Relaxed structures: P42/mnm MgF2(110) on P42/mnm MgH2(110)

2 cells of MgF2(110) on 2 of MgH2(110), with [001] along [001]; the film is strained by −1.3% and −2.6% in the plane and +0.7% along its normal. The learned potential PET-MAD placed the film on the substrate, for up to three pairs of terminations. DFT then relaxed up to 6 Å on each side of the interface, with the rest of the substrate held and the rest of the film rigid, and the same atoms of each slab alone.

The interface (48 F, 48 H and 48 Mg atoms), relaxed in r2SCAN+rVV10:
144
Lattice="5.9754 0 0 0 6.3181 0 0 0 51.2" pbc="T T F"
H 0.012 6.309 6.588
H 2.999 6.309 6.588
Mg 1.504 6.31 7.685
Mg 4.491 6.31 7.685
H 1.497 1.965 7.82
H 4.485 1.965 7.82
H 1.497 4.335 7.799
H 4.485 4.335 7.799
Mg 0.005 3.152 8.046
Mg 2.992 3.152 8.046
H 0.001 6.309 9.102
H 2.989 6.309 9.102
H 0.001 3.158 9.889
H 2.989 3.158 9.889
Mg 0.002 6.312 11.017
Mg 2.99 6.312 11.017
H 1.495 1.239 11.085
H 4.482 1.239 11.085
Mg 1.494 3.153 11.124
Mg 4.481 3.153 11.124
H 1.495 5.068 11.091
H 4.482 5.068 11.091
H 0 3.159 12.301
H 2.988 3.159 12.301
H 0 0 12.994
H 2.988 0 12.994
Mg 1.494 0 14.227
Mg 4.481 0 14.227
H 1.494 1.926 14.227
H 4.481 1.926 14.227
Mg 0 3.159 14.227
Mg 2.988 3.159 14.227
H 1.494 4.392 14.227
H 4.481 4.392 14.227
H 0 0 15.46
H 2.988 0 15.46
H 0 3.159 16.153
H 2.988 3.159 16.153
Mg 0 0 17.386
Mg 2.988 0 17.386
H 1.494 1.233 17.386
H 4.481 1.233 17.386
Mg 1.494 3.159 17.386
Mg 4.481 3.159 17.386
H 1.494 5.085 17.386
H 4.481 5.085 17.386
H 0 3.159 18.619
H 2.988 3.159 18.619
H 0 0 19.312
H 2.988 0 19.312
Mg 1.494 0.002 20.541
Mg 4.481 0.002 20.541
H 1.494 1.927 20.544
H 4.481 1.927 20.544
Mg 0 3.162 20.546
Mg 2.988 3.162 20.546
H 1.494 4.396 20.543
H 4.481 4.396 20.543
H 0 0.004 21.772
H 2.988 0.004 21.772
H 0 3.166 22.47
H 2.987 3.165 22.47
Mg 0 0.007 23.683
Mg 2.987 0.007 23.683
H 1.493 1.246 23.679
H 4.481 1.246 23.679
Mg 1.493 3.166 23.706
Mg 4.481 3.166 23.706
H 1.493 5.087 23.683
H 4.481 5.087 23.683
H 2.987 3.169 24.963
H 5.975 3.169 24.963
F 2.987 0.01 25.654
F 5.975 0.01 25.654
Mg 1.493 0.011 26.948
Mg 4.481 0.011 26.948
F 1.493 1.922 26.936
F 4.481 1.922 26.936
Mg 2.987 3.17 26.917
Mg 5.975 3.17 26.917
F 1.493 4.418 26.934
F 4.481 4.418 26.934
F 2.987 0.013 28.244
F 5.975 0.013 28.244
F 2.987 3.169 28.905
F 5.974 3.169 28.905
Mg 2.987 0.012 30.218
Mg 5.974 0.012 30.218
F 1.493 1.261 30.214
F 4.481 1.261 30.214
Mg 1.493 3.171 30.208
Mg 4.481 3.171 30.208
F 1.493 5.082 30.212
F 4.481 5.081 30.212
F 2.987 3.174 31.514
F 5.974 3.174 31.514
F 2.987 0.009 32.19
F 5.974 0.009 32.19
Mg 1.493 0.012 33.485
Mg 4.481 0.012 33.485
F 1.493 1.921 33.481
F 4.481 1.921 33.481
Mg 2.987 3.171 33.485
Mg 5.975 3.171 33.485
F 1.493 4.422 33.489
F 4.481 4.422 33.489
F 2.987 0.015 34.78
F 5.974 0.015 34.78
F 2.987 3.168 35.455
F 5.974 3.168 35.455
F 1.493 5.08 36.746
F 4.481 5.08 36.746
Mg 2.987 0.012 36.751
Mg 5.975 0.012 36.751
F 1.493 1.263 36.754
F 4.481 1.263 36.754
Mg 1.493 3.171 36.75
Mg 4.481 3.171 36.75
F 2.987 3.174 38.046
F 5.974 3.174 38.046
F 2.987 0.009 38.721
F 5.974 0.009 38.721
Mg 1.493 0.013 39.98
Mg 4.48 0.013 39.98
F 1.492 1.919 40.025
F 4.479 1.919 40.025
F 1.492 4.425 40.037
F 4.48 4.425 40.037
Mg 2.986 3.171 40.073
Mg 5.973 3.171 40.073
F 2.986 0.019 41.289
F 5.974 0.019 41.289
F 2.987 3.163 42.055
F 5.975 3.163 42.055
Mg 0 0.012 43.191
Mg 2.988 0.012 43.191
F 1.494 1.214 43.432
F 4.481 1.214 43.432
F 1.493 5.125 43.408
F 4.481 5.125 43.408
Mg 1.494 3.17 43.478
Mg 4.482 3.17 43.478
F 0 3.18 44.643
F 2.988 3.18 44.643

The strained slab of P42/mnm MgF2(110) alone (48 F and 24 Mg atoms), relaxed in r2SCAN+rVV10:
72
Lattice="5.9754 0 0 0 6.3181 0 0 0 33.6" pbc="T T F"
F 2.986 6.258 7.274
F 5.973 6.252 7.274
Mg 1.492 0.028 8.421
Mg 4.48 0.028 8.421
F 1.491 1.994 8.397
F 4.481 1.994 8.397
F 1.493 4.398 8.614
F 4.479 4.398 8.613
Mg 2.986 3.182 8.714
Mg 5.974 3.185 8.714
F 2.986 0.102 9.857
F 5.974 0.099 9.857
F 2.986 3.122 10.624
F 5.974 3.123 10.624
Mg 2.986 0.017 11.835
Mg 5.974 0.016 11.835
F 1.492 5.073 11.845
F 4.48 5.073 11.845
F 1.492 1.26 11.919
F 4.48 1.26 11.918
Mg 1.492 3.165 11.931
Mg 4.48 3.164 11.931
F 2.986 3.177 13.194
F 5.974 3.177 13.194
F 2.986 0.012 13.869
F 5.974 0.012 13.869
Mg 1.493 0.015 15.164
Mg 4.48 0.015 15.164
F 1.493 1.924 15.16
F 4.481 1.924 15.16
Mg 2.987 3.174 15.164
Mg 5.974 3.174 15.164
F 1.493 4.425 15.168
F 4.48 4.425 15.168
F 2.986 0.018 16.459
F 5.974 0.018 16.459
F 2.986 3.171 17.135
F 5.974 3.171 17.135
Mg 2.987 0.015 18.43
Mg 5.974 0.015 18.43
F 1.493 1.266 18.434
F 4.48 1.266 18.434
Mg 1.493 3.174 18.43
Mg 4.48 3.174 18.43
F 1.493 5.083 18.426
F 4.481 5.083 18.426
F 2.986 3.177 19.725
F 5.974 3.177 19.725
F 2.986 0.012 20.4
F 5.974 0.012 20.4
Mg 1.492 0.016 21.659
Mg 4.48 0.016 21.659
F 1.492 1.922 21.704
F 4.479 1.922 21.704
F 1.492 4.428 21.716
F 4.479 4.428 21.716
Mg 2.986 3.174 21.752
Mg 5.973 3.174 21.752
F 2.986 0.022 22.968
F 5.974 0.022 22.968
F 2.987 3.166 23.734
F 5.974 3.166 23.734
Mg 0 0.015 24.87
Mg 2.987 0.015 24.87
F 1.493 1.217 25.112
F 4.481 1.217 25.112
F 1.493 5.128 25.087
F 4.481 5.128 25.087
Mg 1.494 3.173 25.157
Mg 4.481 3.173 25.157
F 0 3.183 26.322
F 2.988 3.183 26.322
